Relaxed crystal structures

Bi2Ru2O7 (Fd-3m), relaxed in r2SCAN:
{"group": "Fd-3m", "origin": 2, "cell": {"a": 10.333}, "sites": [["Bi", "16c", 0, 0, 0], ["Ru", "16d", 0.5, 0.5, 0.5], ["O", "8a", 0.125, 0.125, 0.125], ["O", "48f", 0.4221, 0.125, 0.125]]}

Lu2Co2O7 (Fd-3m), relaxed in r2SCAN:
{"group": "Fd-3m", "origin": 2, "cell": {"a": 9.701}, "sites": [["Lu", "16c", 0, 0, 0], ["Co", "16d", 0.5, 0.5, 0.5], ["O", "8a", 0.125, 0.125, 0.125], ["O", "48f", 0.421, 0.125, 0.125]]}

Bi2Mn2O7 (Fd-3m), relaxed in r2SCAN:
{"group": "Fd-3m", "origin": 2, "cell": {"a": 10.123}, "sites": [["Bi", "16c", 0, 0, 0], ["Mn", "16d", 0.5, 0.5, 0.5], ["O", "8a", 0.125, 0.125, 0.125], ["O", "48f", 0.429, 0.125, 0.125]]}

Bi2Mn2O7 (I-42d), relaxed in r2SCAN:
{"group": "I-42d", "cell": {"a": 7.206, "c": 10.112}, "sites": [["Bi", "8d", 0.0447, 0.25, 0.125], ["Mn", "8d", 0.5002, 0.25, 0.125], ["O", "4a", 0, 0, 0], ["O", "8c", 0, 0, 0.3044], ["O", "16e", 0.1904, 0.6941, 0.753]]}

Eu2Ti2O7 (Fd-3m), relaxed in r2SCAN:
{"group": "Fd-3m", "origin": 2, "cell": {"a": 10.201}, "sites": [["Eu", "16c", 0, 0, 0], ["Ti", "16d", 0.5, 0.5, 0.5], ["O", "8a", 0.125, 0.125, 0.125], ["O", "48f", 0.4234, 0.125, 0.125]]}
